Relaxed structures from a DFT study of an adlayer of N(CH3)2 on Si-terminated tetragonal MoSi2(112)

They can include metastable forms and reference structures, such as a clean host or a free molecule. Learned potentials proposed many of the starting structures, and made any amorphous part.

A slab (C10H30Mo24N5Si60), relaxed in rev-vdW-DF2 with the first 48 atoms held:
129
Lattice="12.8556 0 0 -3.222 9.6417 0 0 0 25" pbc="T T F"
Si 3.178 3.18 6
Si 9.606 3.18 6
Si -0.039 6.394 6
Si 6.389 6.394 6
Si 3.172 9.608 6
Si 9.6 9.608 6
Si 5.609 2.397 6.673
Si 12.036 2.397 6.673
Si 2.392 5.611 6.673
Si 8.82 5.611 6.673
Si -0.825 8.825 6.673
Si 5.603 8.825 6.673
Mo 1.581 1.583 7.321
Mo 8.009 1.583 7.321
Mo 4.793 4.797 7.321
Mo 11.22 4.797 7.321
Mo 1.576 8.011 7.321
Mo 8.004 8.011 7.321
Si 3.982 0.769 7.968
Si 10.41 0.769 7.968
Si 0.765 3.983 7.968
Si 7.193 3.983 7.968
Si 3.977 7.197 7.968
Si 10.404 7.197 7.968
Si 3.196 3.199 8.641
Si 9.624 3.199 8.641
Si -0.02 6.413 8.641
Si 6.407 6.413 8.641
Si 3.191 9.627 8.641
Si 9.619 9.627 8.641
Mo 5.597 2.385 9.289
Mo 12.024 2.385 9.289
Mo 2.38 5.599 9.289
Mo 8.808 5.599 9.289
Mo -0.836 8.813 9.289
Mo 5.591 8.813 9.289
Si 1.57 1.571 9.937
Si 7.997 1.571 9.937
Si 4.781 4.785 9.937
Si 11.209 4.785 9.937
Si 1.564 7.999 9.937
Si 7.992 7.999 9.937
Si 4 0.787 10.609
Si 10.428 0.787 10.609
Si 0.784 4.001 10.609
Si 7.212 4.001 10.609
Si 3.995 7.215 10.609
Si 10.423 7.215 10.609
Mo -0.02 6.417 11.249
Mo 6.405 6.411 11.244
Mo 3.182 9.628 11.244
Mo 3.2 3.192 11.26
Mo 9.623 3.203 11.26
Mo 9.617 9.627 11.256
Si -0.816 8.833 11.841
Si 5.621 2.4 11.869
Si 12.043 2.397 11.875
Si 2.406 5.608 11.874
Si 8.824 5.614 11.866
Si 5.614 8.833 11.863
Si 1.564 1.603 12.749
Si 11.208 4.801 12.749
Si 1.58 8.017 12.71
Si 7.984 1.573 12.781
Si 4.779 4.798 12.764
Si 7.987 8.004 12.766
Mo 10.422 0.793 13.131
Mo 0.788 4.013 13.123
Mo 7.222 4.019 13.146
Mo 4.009 7.234 13.128
Mo 10.438 7.23 13.147
Mo 4.018 0.801 13.159
Si 9.552 3.182 13.843
Si -0.06 6.395 13.817
Si 6.332 6.402 13.823
Si 3.143 9.601 13.831
Si 12.746 0.011 13.851
Si 3.138 3.212 13.853
Si -0.901 8.974 14.277
Si 5.585 2.556 14.491
Si 11.891 2.678 14.484
Si 8.73 5.828 14.487
Si 2.283 5.878 14.482
Si 5.579 8.965 14.486
H 1.134 1.902 16.135
N 5.646 2.336 16.225
N -0.82 2.68 16.23
N 2.283 5.817 16.235
N 8.728 5.951 16.228
N 5.601 8.911 16.223
H 10.557 0.451 16.343
H 7.673 2.906 16.31
H 4.272 5.118 16.3
H -2.227 6.847 16.29
H 3.684 1.595 16.436
H 3.845 7.755 16.409
H 6.814 5.105 16.495
H 10.163 3.571 16.607
H 0.34 6.568 16.556
C 4.659 1.546 16.941
C 0.33 2.069 16.87
C 6.944 2.319 16.887
C 3.344 5.068 16.889
H 4.95 0.475 17
H 7.334 1.287 16.968
H 3.081 3.996 17.008
C 1.062 5.879 17.02
C 9.774 6.653 16.952
C 4.636 8.193 17.033
C 6.656 9.529 17
H 0.572 4.891 17.124
C 7.599 5.612 17.075
C 11.036 3.181 17.153
H 0.072 1.089 17.326
H 9.413 7.626 17.343
H 7.164 6.521 17.531
H 7.25 8.771 17.55
H 5.121 7.378 17.603
H 0.732 2.717 17.671
H 9.454 0.58 17.753
H 11.445 4.009 17.765
H 10.121 6.052 17.813
H 4.161 8.871 17.77
H 10.69 2.395 17.851
H 6.866 2.742 17.905
H 7.91 4.943 17.899
H 3.547 5.481 17.895
H 4.544 1.927 17.973
H 1.288 6.263 18.032

A slab (C10H30Mo24N5Si60), relaxed in rev-vdW-DF2 with the first 48 atoms held:
129
Lattice="12.8556 0 0 -3.222 9.6417 0 0 0 25" pbc="T T F"
Si 3.178 3.18 6
Si 9.606 3.18 6
Si -0.039 6.394 6
Si 6.389 6.394 6
Si 3.172 9.608 6
Si 9.6 9.608 6
Si 5.609 2.397 6.673
Si 12.036 2.397 6.673
Si 2.392 5.611 6.673
Si 8.82 5.611 6.673
Si -0.825 8.825 6.673
Si 5.603 8.825 6.673
Mo 1.581 1.583 7.321
Mo 8.009 1.583 7.321
Mo 4.793 4.797 7.321
Mo 11.22 4.797 7.321
Mo 1.576 8.011 7.321
Mo 8.004 8.011 7.321
Si 3.982 0.769 7.968
Si 10.41 0.769 7.968
Si 0.765 3.983 7.968
Si 7.193 3.983 7.968
Si 3.977 7.197 7.968
Si 10.404 7.197 7.968
Si 3.196 3.199 8.641
Si 9.624 3.199 8.641
Si -0.02 6.413 8.641
Si 6.407 6.413 8.641
Si 3.191 9.627 8.641
Si 9.619 9.627 8.641
Mo 5.597 2.385 9.289
Mo 12.024 2.385 9.289
Mo 2.38 5.599 9.289
Mo 8.808 5.599 9.289
Mo -0.836 8.813 9.289
Mo 5.591 8.813 9.289
Si 1.57 1.571 9.937
Si 7.997 1.571 9.937
Si 4.781 4.785 9.937
Si 11.209 4.785 9.937
Si 1.564 7.999 9.937
Si 7.992 7.999 9.937
Si 4 0.787 10.609
Si 10.428 0.787 10.609
Si 0.784 4.001 10.609
Si 7.212 4.001 10.609
Si 3.995 7.215 10.609
Si 10.423 7.215 10.609
Mo 9.624 3.192 11.248
Mo 6.401 6.412 11.237
Mo 3.192 9.624 11.247
Mo 3.198 3.198 11.253
Mo -0.019 6.413 11.258
Mo 9.615 9.629 11.264
Si 5.617 8.831 11.84
Si 5.62 2.394 11.864
Si 12.035 2.411 11.873
Si 2.389 5.616 11.863
Si 8.835 5.618 11.862
Si -0.823 8.832 11.876
Si 4.786 4.79 12.735
Si 1.575 8.002 12.747
Si 1.589 1.577 12.762
Si 7.988 1.587 12.75
Si 11.209 4.782 12.799
Si 8.003 8.005 12.754
Mo 4.017 0.794 13.134
Mo 7.223 4.025 13.122
Mo 4.007 7.222 13.143
Mo 10.421 7.216 13.135
Mo 10.439 0.804 13.156
Mo 0.806 4.013 13.152
Si 3.187 3.147 13.835
Si 9.576 3.173 13.834
Si -0.044 6.37 13.836
Si 6.367 6.383 13.805
Si 3.128 9.604 13.845
Si 9.633 9.589 13.847
Si 5.604 8.899 14.285
Si -0.682 2.385 14.494
Si 5.631 2.547 14.467
Si 2.541 5.58 14.487
Si 8.781 5.744 14.486
Si -0.643 8.746 14.505
N 5.781 2.372 16.205
N 11.933 2.422 16.235
H 7.869 2.684 16.185
N 2.658 5.535 16.223
N 8.612 5.889 16.214
H -0.754 4.526 16.283
H 3.877 7.248 16.32
N -0.654 8.773 16.261
H 1.458 0.928 16.364
H 1.533 3.764 16.441
H 6.765 4.87 16.368
H 10.345 7.068 16.355
H 11.516 0.364 16.468
H 3.768 1.868 16.52
H 0.594 7.085 16.48
H 7.367 1.068 16.762
C 7.105 2.149 16.767
C -1.226 3.709 16.849
C 11.279 1.329 16.938
H 10.174 1.44 16.936
H 10.535 3.897 16.862
C 1.813 0.114 17.014
H 4.921 0.589 16.982
C 4.753 1.687 16.965
C 7.44 5.492 16.972
C 3.485 6.46 16.979
C 9.517 6.716 16.986
C 2.098 4.483 17.052
C 0.037 7.809 17.093
H 6.878 6.386 17.314
H 4.342 5.934 17.444
H 8.989 7.603 17.393
H -2.295 9.301 17.5
H 2.901 3.939 17.584
H -0.665 7.248 17.743
H 2.432 0.56 17.815
H 7.144 2.502 17.813
H 1.416 4.904 17.816
H 9.933 6.156 17.847
H 2.902 6.937 17.79
H 0.766 8.315 17.758
H -0.858 3.739 17.891
H 7.73 4.917 17.872
H 11.618 1.301 17.99
H 4.743 2.05 18.009

A slab (C10H30Mo24N5Si60), relaxed in rev-vdW-DF2 with the first 48 atoms held:
129
Lattice="12.8556 0 0 -3.222 9.6417 0 0 0 25" pbc="T T F"
Si 3.178 3.18 6
Si 9.606 3.18 6
Si -0.039 6.394 6
Si 6.389 6.394 6
Si 3.172 9.608 6
Si 9.6 9.608 6
Si 5.609 2.397 6.673
Si 12.036 2.397 6.673
Si 2.392 5.611 6.673
Si 8.82 5.611 6.673
Si -0.825 8.825 6.673
Si 5.603 8.825 6.673
Mo 1.581 1.583 7.321
Mo 8.009 1.583 7.321
Mo 4.793 4.797 7.321
Mo 11.22 4.797 7.321
Mo 1.576 8.011 7.321
Mo 8.004 8.011 7.321
Si 3.982 0.769 7.968
Si 10.41 0.769 7.968
Si 0.765 3.983 7.968
Si 7.193 3.983 7.968
Si 3.977 7.197 7.968
Si 10.404 7.197 7.968
Si 3.196 3.199 8.641
Si 9.624 3.199 8.641
Si -0.02 6.413 8.641
Si 6.407 6.413 8.641
Si 3.191 9.627 8.641
Si 9.619 9.627 8.641
Mo 5.597 2.385 9.289
Mo 12.024 2.385 9.289
Mo 2.38 5.599 9.289
Mo 8.808 5.599 9.289
Mo -0.836 8.813 9.289
Mo 5.591 8.813 9.289
Si 1.57 1.571 9.937
Si 7.997 1.571 9.937
Si 4.781 4.785 9.937
Si 11.209 4.785 9.937
Si 1.564 7.999 9.937
Si 7.992 7.999 9.937
Si 4 0.787 10.609
Si 10.428 0.787 10.609
Si 0.784 4.001 10.609
Si 7.212 4.001 10.609
Si 3.995 7.215 10.609
Si 10.423 7.215 10.609
Mo 3.195 9.624 11.242
Mo 3.196 3.198 11.254
Mo 9.627 3.194 11.253
Mo -0.017 6.407 11.253
Mo 6.405 6.41 11.25
Mo 9.614 9.632 11.257
Si 5.611 8.834 11.844
Si 5.604 2.41 11.875
Si 12.036 2.409 11.88
Si 2.399 5.611 11.867
Si 8.825 5.622 11.869
Si -0.819 8.833 11.871
Si 1.595 1.577 12.746
Si 8.01 1.584 12.724
Si 1.573 7.99 12.741
Si 8.016 7.991 12.746
Si 4.787 4.778 12.773
Si 11.225 4.78 12.77
Mo 4.014 0.782 13.12
Mo 7.229 4.011 13.129
Mo 4.011 7.226 13.145
Mo 10.436 7.221 13.128
Mo 10.437 0.802 13.157
Mo 0.805 4.012 13.153
Si 9.611 3.15 13.843
Si 6.406 6.321 13.845
Si -0.031 6.352 13.835
Si 3.165 9.564 13.807
Si 9.643 9.57 13.832
Si 3.204 3.108 13.854
Si 5.76 8.748 14.286
Si 5.91 2.244 14.481
Si -0.577 2.294 14.504
Si 2.549 5.567 14.489
Si 9.012 5.567 14.475
Si -0.565 8.708 14.493
H 2.297 1.207 16.224
N 5.936 2.195 16.235
N 12.033 2.296 16.242
N 2.623 5.594 16.229
N 8.85 5.703 16.204
N -0.597 8.766 16.238
H -0.917 4.403 16.283
H 3.911 7.255 16.28
H 9.766 7.598 16.278
H 5.008 4.078 16.376
H 11.865 0.207 16.477
H 7.031 0.419 16.538
H 1.429 3.878 16.492
H 7.799 3.885 16.452
H -0.367 6.699 16.561
H 5.297 0.267 16.942
C 2.366 0.372 16.937
H 10.402 1.114 16.947
C 11.514 1.136 16.946
C 11.599 3.537 16.869
H 10.494 3.589 16.929
C 9.08 6.974 16.868
C 6.168 0.955 16.96
C 5.108 3.147 16.955
C 7.981 4.835 16.974
C 3.398 6.572 16.972
H 8.128 7.532 17.003
H 4.089 2.755 17.137
C 1.909 4.668 17.088
C -0.383 7.643 17.126
H 6.998 5.318 17.155
H 1.413 0.319 17.499
H 4.159 6.076 17.607
H 2.75 7.174 17.639
H 3.17 0.601 17.663
H 1.13 5.186 17.678
H 0.582 7.735 17.663
H 2.601 4.191 17.807
H 5.559 3.393 17.935
H -0.853 3.619 17.895
H 9.515 6.81 17.871
H -1.181 7.576 17.888
H 11.857 1.147 17.997
H 6.402 1.184 18.015
H 8.432 4.616 17.961

A slab (C12H36Mo24N6Si60), relaxed in rev-vdW-DF2 with the first 48 atoms held:
138
Lattice="12.8556 0 0 -3.222 9.6417 0 0 0 25" pbc="T T F"
Si 3.178 3.18 6
Si 9.606 3.18 6
Si -0.039 6.394 6
Si 6.389 6.394 6
Si 3.172 9.608 6
Si 9.6 9.608 6
Si 5.609 2.397 6.673
Si 12.036 2.397 6.673
Si 2.392 5.611 6.673
Si 8.82 5.611 6.673
Si -0.825 8.825 6.673
Si 5.603 8.825 6.673
Mo 1.581 1.583 7.321
Mo 8.009 1.583 7.321
Mo 4.793 4.797 7.321
Mo 11.22 4.797 7.321
Mo 1.576 8.011 7.321
Mo 8.004 8.011 7.321
Si 3.982 0.769 7.968
Si 10.41 0.769 7.968
Si 0.765 3.983 7.968
Si 7.193 3.983 7.968
Si 3.977 7.197 7.968
Si 10.404 7.197 7.968
Si 3.196 3.199 8.641
Si 9.624 3.199 8.641
Si -0.02 6.413 8.641
Si 6.407 6.413 8.641
Si 3.191 9.627 8.641
Si 9.619 9.627 8.641
Mo 5.597 2.385 9.289
Mo 12.024 2.385 9.289
Mo 2.38 5.599 9.289
Mo 8.808 5.599 9.289
Mo -0.836 8.813 9.289
Mo 5.591 8.813 9.289
Si 1.57 1.571 9.937
Si 7.997 1.571 9.937
Si 4.781 4.785 9.937
Si 11.209 4.785 9.937
Si 1.564 7.999 9.937
Si 7.992 7.999 9.937
Si 4 0.787 10.609
Si 10.428 0.787 10.609
Si 0.784 4.001 10.609
Si 7.212 4.001 10.609
Si 3.995 7.215 10.609
Si 10.423 7.215 10.609
Mo 3.195 3.197 11.245
Mo 9.623 3.197 11.245
Mo -0.021 6.413 11.252
Mo 6.406 6.413 11.252
Mo 3.196 9.629 11.257
Mo 9.624 9.629 11.257
Si 5.604 2.414 11.871
Si 12.031 2.414 11.871
Si 2.399 5.62 11.866
Si 8.827 5.62 11.866
Si -0.817 8.828 11.872
Si 5.611 8.828 11.872
Si 1.592 1.578 12.725
Si 8.019 1.578 12.725
Si 4.782 4.772 12.784
Si 11.209 4.773 12.783
Si 1.573 8.005 12.766
Si 8.001 8.005 12.766
Mo 4.013 0.795 13.127
Mo 10.441 0.795 13.127
Mo 0.804 4.019 13.132
Mo 7.232 4.019 13.132
Mo 3.996 7.214 13.132
Mo 10.423 7.214 13.132
Si 3.17 3.119 13.842
Si 9.598 3.119 13.842
Si -0.047 6.365 13.829
Si 6.381 6.365 13.829
Si 3.201 9.57 13.835
Si 9.629 9.57 13.836
Si -0.588 2.317 14.452
Si 5.84 2.317 14.452
Si 2.531 5.578 14.489
Si 8.959 5.578 14.489
Si -0.663 8.761 14.492
Si 5.765 8.761 14.492
N -0.765 2.374 16.195
N 5.662 2.373 16.195
H -0.783 4.488 16.19
H 5.644 4.487 16.191
N 2.558 5.579 16.232
N 8.985 5.579 16.232
N -0.65 8.808 16.248
N 5.779 8.809 16.248
H 3.919 7.177 16.304
H 10.344 7.178 16.306
H 5.282 0.311 16.437
H 11.711 0.312 16.438
H 1.373 0.901 16.392
H 7.803 0.904 16.391
H 0.734 7.236 16.433
H 7.161 7.236 16.434
H 1.375 3.856 16.483
H 7.802 3.855 16.481
C -1.177 3.643 16.773
C 5.25 3.642 16.774
H 4.149 3.718 16.773
H 10.577 3.72 16.773
C 5.056 1.271 16.92
C 11.487 1.272 16.922
C 1.751 0.079 17.016
C 8.18 0.081 17.016
H 3.958 1.383 16.957
H 10.389 1.384 16.962
C 3.369 6.513 16.986
C 9.795 6.513 16.987
C 1.827 4.66 17.08
C 8.254 4.659 17.078
C 0.122 7.897 17.064
C 6.55 7.898 17.064
H -2.338 9.203 17.472
H 4.09 9.206 17.47
H 1.029 5.181 17.641
H 7.456 5.179 17.64
H 4.097 5.973 17.621
H 10.524 5.972 17.622
H 2.748 7.134 17.661
H 9.174 7.132 17.663
H -0.526 7.265 17.704
H 5.902 7.267 17.705
H 0.802 8.453 17.74
H 7.23 8.454 17.74
H 2.332 0.527 17.845
H 8.76 0.528 17.846
H -0.824 3.728 17.817
H 5.603 3.727 17.818
H 2.5 4.2 17.829
H 8.926 4.197 17.827
H 5.438 1.244 17.959
H 11.872 1.244 17.959

A slab (C12H36Mo24N6Si60), relaxed in rev-vdW-DF2 with the first 48 atoms held:
138
Lattice="12.8556 0 0 -3.222 9.6417 0 0 0 25" pbc="T T F"
Si 3.178 3.18 6
Si 9.606 3.18 6
Si -0.039 6.394 6
Si 6.389 6.394 6
Si 3.172 9.608 6
Si 9.6 9.608 6
Si 5.609 2.397 6.673
Si 12.036 2.397 6.673
Si 2.392 5.611 6.673
Si 8.82 5.611 6.673
Si -0.825 8.825 6.673
Si 5.603 8.825 6.673
Mo 1.581 1.583 7.321
Mo 8.009 1.583 7.321
Mo 4.793 4.797 7.321
Mo 11.22 4.797 7.321
Mo 1.576 8.011 7.321
Mo 8.004 8.011 7.321
Si 3.982 0.769 7.968
Si 10.41 0.769 7.968
Si 0.765 3.983 7.968
Si 7.193 3.983 7.968
Si 3.977 7.197 7.968
Si 10.404 7.197 7.968
Si 3.196 3.199 8.641
Si 9.624 3.199 8.641
Si -0.02 6.413 8.641
Si 6.407 6.413 8.641
Si 3.191 9.627 8.641
Si 9.619 9.627 8.641
Mo 5.597 2.385 9.289
Mo 12.024 2.385 9.289
Mo 2.38 5.599 9.289
Mo 8.808 5.599 9.289
Mo -0.836 8.813 9.289
Mo 5.591 8.813 9.289
Si 1.57 1.571 9.937
Si 7.997 1.571 9.937
Si 4.781 4.785 9.937
Si 11.209 4.785 9.937
Si 1.564 7.999 9.937
Si 7.992 7.999 9.937
Si 4 0.787 10.609
Si 10.428 0.787 10.609
Si 0.784 4.001 10.609
Si 7.212 4.001 10.609
Si 3.995 7.215 10.609
Si 10.423 7.215 10.609
Mo -0.021 6.416 11.246
Mo 6.407 6.415 11.246
Mo 3.202 3.201 11.254
Mo 9.63 3.201 11.254
Mo 3.189 9.622 11.254
Mo 9.617 9.622 11.254
Si 5.617 2.403 11.854
Si 12.045 2.403 11.854
Si 2.394 5.627 11.882
Si 8.822 5.627 11.882
Si -0.821 8.829 11.871
Si 5.607 8.829 11.871
Si 4.802 4.792 12.741
Si 11.229 4.792 12.742
Si 1.571 1.569 12.767
Si 7.998 1.569 12.767
Si 1.575 7.996 12.776
Si 8.002 7.996 12.776
Mo 4.008 0.795 13.13
Mo 10.435 0.795 13.13
Mo 0.794 4.005 13.109
Mo 7.222 4.005 13.11
Mo -2.413 7.229 13.152
Mo 4.014 7.228 13.152
Si 3.186 3.142 13.828
Si 9.614 3.141 13.828
Si -0.023 6.346 13.832
Si 6.405 6.345 13.832
Si 3.168 9.578 13.841
Si 9.595 9.579 13.841
Si -0.713 2.357 14.428
Si 5.717 2.355 14.428
Si 2.621 5.484 14.519
Si 9.048 5.483 14.519
Si -0.691 8.833 14.494
Si 5.738 8.832 14.494
H -1.361 4.585 16.126
H 5.066 4.58 16.127
N -0.711 2.572 16.175
N 5.717 2.568 16.174
N -0.682 8.832 16.234
N 5.751 8.83 16.234
N 2.509 5.492 16.278
N 8.937 5.486 16.278
H 1.945 7.525 16.259
H 8.367 7.517 16.267
H 3.843 0.839 16.37
H 10.278 0.836 16.367
H 0.378 4.405 16.39
H 6.804 4.402 16.396
H -1.986 7.194 16.409
H 4.447 7.192 16.412
C -0.603 3.961 16.621
C 5.824 3.956 16.624
H -0.143 0.607 16.663
H 6.282 0.601 16.661
H 3.031 3.478 16.658
H 9.464 3.472 16.652
C 8.369 6.647 16.941
C 1.941 6.656 16.935
C 3.337 0.112 17.02
C 9.77 0.111 17.018
C -0.032 1.631 17.049
C 6.394 1.625 17.049
C -1.484 7.939 17.042
C 4.95 7.937 17.044
H 1.051 1.839 17.135
H 7.477 1.831 17.137
C 2.719 4.387 17.195
C 9.15 4.378 17.192
H 0.894 6.466 17.241
H 7.324 6.453 17.252
H -2.251 8.499 17.611
H 4.184 8.497 17.615
H 0.878 9.214 17.616
H 7.31 9.213 17.615
H 2.703 0.671 17.736
H 9.138 0.672 17.733
H -0.772 4.01 17.711
H 5.65 4.003 17.713
H 8.238 4.142 17.77
H 1.807 4.155 17.775
H 2.513 6.915 17.845
H 8.945 6.905 17.849
H -0.859 7.402 17.783
H 5.577 7.401 17.784
H 3.51 4.638 17.927
H 9.939 4.629 17.924
H -0.468 1.668 18.066
H 5.955 1.661 18.064

A slab (C12H36Mo24N6Si60), relaxed in rev-vdW-DF2 with the first 48 atoms held:
138
Lattice="12.8556 0 0 -3.222 9.6417 0 0 0 25" pbc="T T F"
Si 3.178 3.18 6
Si 9.606 3.18 6
Si -0.039 6.394 6
Si 6.389 6.394 6
Si 3.172 9.608 6
Si 9.6 9.608 6
Si 5.609 2.397 6.673
Si 12.036 2.397 6.673
Si 2.392 5.611 6.673
Si 8.82 5.611 6.673
Si -0.825 8.825 6.673
Si 5.603 8.825 6.673
Mo 1.581 1.583 7.321
Mo 8.009 1.583 7.321
Mo 4.793 4.797 7.321
Mo 11.22 4.797 7.321
Mo 1.576 8.011 7.321
Mo 8.004 8.011 7.321
Si 3.982 0.769 7.968
Si 10.41 0.769 7.968
Si 0.765 3.983 7.968
Si 7.193 3.983 7.968
Si 3.977 7.197 7.968
Si 10.404 7.197 7.968
Si 3.196 3.199 8.641
Si 9.624 3.199 8.641
Si -0.02 6.413 8.641
Si 6.407 6.413 8.641
Si 3.191 9.627 8.641
Si 9.619 9.627 8.641
Mo 5.597 2.385 9.289
Mo 12.024 2.385 9.289
Mo 2.38 5.599 9.289
Mo 8.808 5.599 9.289
Mo -0.836 8.813 9.289
Mo 5.591 8.813 9.289
Si 1.57 1.571 9.937
Si 7.997 1.571 9.937
Si 4.781 4.785 9.937
Si 11.209 4.785 9.937
Si 1.564 7.999 9.937
Si 7.992 7.999 9.937
Si 4 0.787 10.609
Si 10.428 0.787 10.609
Si 0.784 4.001 10.609
Si 7.212 4.001 10.609
Si 3.995 7.215 10.609
Si 10.423 7.215 10.609
Mo 3.196 3.197 11.245
Mo 9.624 3.197 11.245
Mo -0.021 6.413 11.253
Mo 6.407 6.413 11.252
Mo 3.197 9.629 11.257
Mo 9.625 9.629 11.257
Si 5.604 2.414 11.871
Si 12.032 2.414 11.871
Si 2.4 5.62 11.866
Si 8.828 5.62 11.866
Si -0.816 8.828 11.872
Si 5.612 8.827 11.872
Si 1.593 1.577 12.724
Si 8.021 1.578 12.725
Si 4.783 4.772 12.784
Si 11.21 4.772 12.784
Si 1.575 8.005 12.766
Si 8.002 8.005 12.765
Mo 4.015 0.794 13.127
Mo 10.442 0.794 13.127
Mo 0.806 4.018 13.132
Mo 7.234 4.018 13.132
Mo 3.997 7.213 13.132
Mo 10.425 7.214 13.131
Si 3.172 3.118 13.842
Si 9.6 3.118 13.842
Si -0.045 6.364 13.829
Si 6.383 6.365 13.829
Si 3.203 9.568 13.835
Si 9.63 9.569 13.835
Si -0.584 2.314 14.452
Si 5.845 2.313 14.452
Si 2.536 5.575 14.488
Si 8.963 5.576 14.488
Si -0.66 8.76 14.492
Si 5.768 8.76 14.493
N -0.759 2.37 16.194
N 5.67 2.369 16.195
H -0.765 4.483 16.194
H 5.662 4.483 16.193
N 2.566 5.577 16.231
N 8.994 5.577 16.232
N -0.646 8.804 16.248
N 5.781 8.802 16.249
H 3.921 7.181 16.3
H 10.345 7.183 16.301
H 5.294 0.307 16.443
H 11.718 0.307 16.442
H 1.379 0.898 16.392
H 7.806 0.897 16.392
H 0.742 7.234 16.43
H 7.165 7.228 16.432
H 1.39 3.849 16.486
H 7.817 3.85 16.485
C -1.164 3.64 16.776
C 5.264 3.639 16.775
H 4.163 3.722 16.774
H 10.591 3.723 16.777
C 5.067 1.268 16.922
C 11.493 1.269 16.922
C 1.757 0.076 17.017
C 8.186 0.076 17.018
H 3.968 1.379 16.959
H 10.395 1.381 16.961
C 3.376 6.514 16.984
C 9.803 6.514 16.984
C 1.841 4.655 17.081
C 8.268 4.655 17.081
C 0.13 7.895 17.062
C 6.557 7.893 17.063
H -2.332 9.201 17.474
H 4.098 9.201 17.478
H 1.043 5.174 17.645
H 7.471 5.173 17.646
H 4.109 5.976 17.615
H 10.537 5.976 17.614
H 2.754 7.13 17.662
H 9.181 7.128 17.663
H -0.515 7.262 17.704
H 5.911 7.265 17.709
H 0.811 8.452 17.735
H 7.241 8.45 17.734
H 2.34 0.524 17.844
H 8.77 0.526 17.843
H -0.807 3.721 17.82
H 5.618 3.721 17.819
H 2.517 4.197 17.828
H 8.945 4.195 17.827
H 5.448 1.244 17.961
H 11.876 1.243 17.96

A slab (C12H36Mo24N6Si60), relaxed in rev-vdW-DF2 with the first 48 atoms held:
138
Lattice="12.8556 0 0 -3.222 9.6417 0 0 0 25" pbc="T T F"
Si 3.178 3.18 6
Si 9.606 3.18 6
Si -0.039 6.394 6
Si 6.389 6.394 6
Si 3.172 9.608 6
Si 9.6 9.608 6
Si 5.609 2.397 6.673
Si 12.036 2.397 6.673
Si 2.392 5.611 6.673
Si 8.82 5.611 6.673
Si -0.825 8.825 6.673
Si 5.603 8.825 6.673
Mo 1.581 1.583 7.321
Mo 8.009 1.583 7.321
Mo 4.793 4.797 7.321
Mo 11.22 4.797 7.321
Mo 1.576 8.011 7.321
Mo 8.004 8.011 7.321
Si 3.982 0.769 7.968
Si 10.41 0.769 7.968
Si 0.765 3.983 7.968
Si 7.193 3.983 7.968
Si 3.977 7.197 7.968
Si 10.404 7.197 7.968
Si 3.196 3.199 8.641
Si 9.624 3.199 8.641
Si -0.02 6.413 8.641
Si 6.407 6.413 8.641
Si 3.191 9.627 8.641
Si 9.619 9.627 8.641
Mo 5.597 2.385 9.289
Mo 12.024 2.385 9.289
Mo 2.38 5.599 9.289
Mo 8.808 5.599 9.289
Mo -0.836 8.813 9.289
Mo 5.591 8.813 9.289
Si 1.57 1.571 9.937
Si 7.997 1.571 9.937
Si 4.781 4.785 9.937
Si 11.209 4.785 9.937
Si 1.564 7.999 9.937
Si 7.992 7.999 9.937
Si 4 0.787 10.609
Si 10.428 0.787 10.609
Si 0.784 4.001 10.609
Si 7.212 4.001 10.609
Si 3.995 7.215 10.609
Si 10.423 7.215 10.609
Mo -0.021 6.416 11.246
Mo 6.407 6.416 11.246
Mo 3.201 3.201 11.254
Mo 9.629 3.201 11.253
Mo 3.189 9.622 11.254
Mo 9.616 9.622 11.254
Si 5.617 2.403 11.854
Si 12.045 2.403 11.854
Si 2.394 5.628 11.882
Si 8.822 5.627 11.882
Si -0.821 8.829 11.871
Si 5.606 8.829 11.87
Si 4.8 4.793 12.742
Si 11.228 4.793 12.741
Si 1.57 1.57 12.768
Si 7.998 1.569 12.767
Si 1.574 7.997 12.777
Si 8.002 7.997 12.776
Mo 4.007 0.795 13.131
Mo 10.435 0.795 13.13
Mo 0.793 4.006 13.109
Mo 7.221 4.005 13.11
Mo -2.415 7.228 13.152
Mo 4.014 7.229 13.151
Si 3.185 3.144 13.829
Si 9.612 3.143 13.827
Si -0.025 6.348 13.832
Si 6.404 6.346 13.832
Si 3.167 9.579 13.841
Si 9.593 9.581 13.841
Si -0.723 2.367 14.428
Si 5.712 2.358 14.428
Si 2.613 5.49 14.518
Si 9.041 5.487 14.52
Si -0.699 8.84 14.494
Si 5.735 8.835 14.494
H -1.376 4.597 16.121
H 5.048 4.579 16.126
N -0.722 2.586 16.173
N 5.709 2.571 16.174
H 1.946 7.544 16.246
N -0.695 8.841 16.234
N 5.747 8.835 16.234
N 2.499 5.508 16.276
N 8.926 5.484 16.279
H 8.355 7.514 16.273
H 3.833 0.846 16.372
H 10.273 0.842 16.363
H 0.363 4.423 16.385
H 6.786 4.41 16.4
H -2.003 7.206 16.405
H 4.444 7.196 16.415
H 9.451 3.467 16.646
C -0.616 3.976 16.617
C 5.807 3.959 16.625
H -0.144 0.624 16.665
H 6.275 0.605 16.662
H 3.011 3.493 16.668
C 8.36 6.643 16.945
C 1.931 6.676 16.924
C 3.324 0.12 17.021
C 9.767 0.117 17.016
C -0.035 1.65 17.048
C -1.5 7.949 17.04
C 4.948 7.942 17.045
C 6.383 1.628 17.051
H 7.466 1.837 17.144
H 1.047 1.863 17.129
C 2.703 4.407 17.2
C 9.136 4.371 17.189
H 0.88 6.494 17.221
H 7.316 6.448 17.259
H -2.268 8.511 17.608
H 4.183 8.502 17.616
H 0.863 9.221 17.619
H 7.309 9.221 17.613
H 2.69 0.68 17.735
H 9.135 0.679 17.731
H -0.786 4.027 17.707
H 5.63 4.004 17.713
H 8.223 4.134 17.764
H 1.789 4.182 17.779
H 2.497 6.935 17.838
H -0.878 7.411 17.782
H 5.576 7.408 17.785
H 9.924 4.619 17.924
H 3.493 4.659 17.931
H 8.938 6.9 17.852
H -0.468 1.688 18.066
H 5.94 1.663 18.065
